Relaxed surfaces of GaSiO3 (I41/a)

Miller indices refer to the conventional cell with roughly a = 13.1 Å, c = 13.9 Å. A slab's termination, or an adsorbate's site, needn't be the most stable one. Unless it was free, the lattice is the bulk crystal's, which may come from another functional.

A (001) slab (32 Ga, 96 O and 32 Si atoms), relaxed in r2SCAN+rVV10 with the first 72 atoms held:
160
Lattice="13.3572 0 0 0 13.3572 0 0 0 28.1476" pbc="T T F"
Si 1.502 8.721 11.844
Si 11.855 11.315 11.844
Si 5.956 1.364 11.888
Si 7.402 5.314 11.888
O 13.278 8.306 11.858
O 0.079 11.73 11.858
O 10.042 2.089 12.314
O 3.316 4.59 12.314
O 2.413 7.469 12.272
O 10.944 12.567 12.272
Ga 11.404 0.954 12.376
O 7.462 1.633 12.396
Ga 1.04 1.796 12.383
O 4.972 2.556 12.366
O 8.385 4.123 12.366
Ga 12.317 4.882 12.383
O 5.895 5.046 12.396
Ga 1.953 5.724 12.376
O 7.929 6.702 12.447
Ga 9.064 8.065 12.386
Ga 5.135 8.978 12.378
Ga 8.222 11.058 12.378
Ga 4.293 11.971 12.386
O 5.428 13.333 12.447
O 10.809 7.605 12.49
O 2.549 12.431 12.49
Si 8.654 2.616 12.874
Si 4.704 4.062 12.874
Si 12.06 8.516 12.918
O 1.712 9.939 12.904
O 11.645 10.097 12.904
Si 1.297 11.52 12.918
O 8.627 9.369 13.634
O 4.73 10.666 13.634
O 12.58 1.424 13.742
O 0.777 5.254 13.742
O 12.58 8.103 14.406
O 0.777 11.933 14.406
O 8.627 2.691 14.513
O 4.73 3.988 14.513
Si 12.06 1.837 15.23
O 1.712 3.26 15.244
O 11.645 3.419 15.244
Si 1.297 4.841 15.23
Si 8.654 9.295 15.274
Si 4.704 10.741 15.274
O 7.929 0.024 15.7
O 10.809 0.926 15.658
O 2.549 5.752 15.658
O 5.428 6.655 15.7
Ga 9.064 1.386 15.762
Ga 5.135 2.299 15.769
Ga 8.222 4.379 15.769
Ga 4.293 5.293 15.762
Ga 11.404 7.633 15.772
O 7.462 8.312 15.752
Ga 1.04 8.475 15.764
O 10.042 8.767 15.833
O 4.972 9.234 15.782
O 8.385 10.801 15.782
O 3.316 11.268 15.833
Ga 12.317 11.561 15.764
O 5.895 11.724 15.752
Ga 1.953 12.403 15.772
O 2.413 0.791 15.876
O 10.944 5.888 15.876
O 13.278 1.627 16.29
Si 1.502 2.042 16.304
Si 11.855 4.636 16.304
O 0.079 5.052 16.29
Si 5.956 8.043 16.26
Si 7.402 11.993 16.26
Ga 5.373 9.152 5.579
Ga 7.984 10.884 5.579
O 5.982 8.164 7.013
O 7.376 11.872 7.013
O 2.241 8.924 7.641
O 11.116 11.112 7.641
Si 1.781 2.523 8.349
Si 11.576 4.156 8.349
O 3.289 1.956 8.481
O 10.069 4.723 8.481
Si 5.548 8.431 8.536
Si 7.809 11.605 8.536
O 4.845 9.929 8.559
O 8.512 10.107 8.559
Ga 1.093 9.664 8.719
Ga 12.265 10.372 8.719
Ga 2.805 7.736 8.917
Ga 10.552 12.3 8.917
O 11.836 0.147 9.036
O 0.743 1.426 8.962
O 12.614 5.253 8.962
O 1.521 6.532 9.036
O 4.501 7.359 9.139
O 9.263 7.567 9.104
O 4.094 12.469 9.104
O 8.857 12.677 9.139
O 11.751 2.779 9.19
O 1.607 3.899 9.19
Ga 4.407 0.861 9.324
Ga 8.95 5.818 9.324
Si 12.584 1.436 9.546
Si 0.773 5.242 9.546
Si 8.352 8.836 9.549
Si 5.005 11.2 9.549
O 6.791 8.411 9.572
O 6.566 11.625 9.572
O 5.823 1.369 10.247
O 7.534 5.309 10.247
O 1.93 9.101 10.298
O 11.427 10.934 10.298
O 8.763 9.309 11.05
O 4.595 10.727 11.05
O 12.739 1.414 11.171
O 0.618 5.264 11.171
O 12.739 8.093 16.977
O 0.618 11.943 16.977
O 8.763 2.63 17.097
O 4.595 4.049 17.097
O 1.93 2.423 17.85
O 11.427 4.256 17.85
O 5.823 8.048 17.901
O 7.534 11.988 17.901
O 6.791 1.732 18.575
Si 8.352 2.157 18.599
Si 5.005 4.522 18.599
O 6.566 4.947 18.575
Si 12.584 8.115 18.601
Si 0.773 11.921 18.601
Ga 4.407 7.539 18.824
Ga 8.95 12.497 18.824
O 4.501 0.68 19.009
O 9.263 0.888 19.043
O 4.094 5.79 19.043
O 8.857 5.998 19.009
O 11.751 9.458 18.958
O 1.607 10.578 18.958
O 11.836 6.826 19.112
O 1.521 13.21 19.112
Ga 2.805 1.058 19.23
Ga 10.552 5.621 19.23
O 0.743 8.104 19.185
O 12.614 11.932 19.185
Ga 1.093 2.985 19.428
Ga 12.265 3.693 19.428
Si 5.548 1.752 19.611
O 4.845 3.251 19.588
O 8.512 3.428 19.588
Si 7.809 4.926 19.611
O 3.289 8.635 19.667
O 10.069 11.401 19.667
Si 1.781 9.201 19.799
Si 11.576 10.834 19.799
O 2.241 2.246 20.507
O 11.116 4.433 20.507
O 5.982 1.485 21.134
O 7.376 5.193 21.134
Ga 5.373 2.473 22.569
Ga 7.984 4.206 22.569
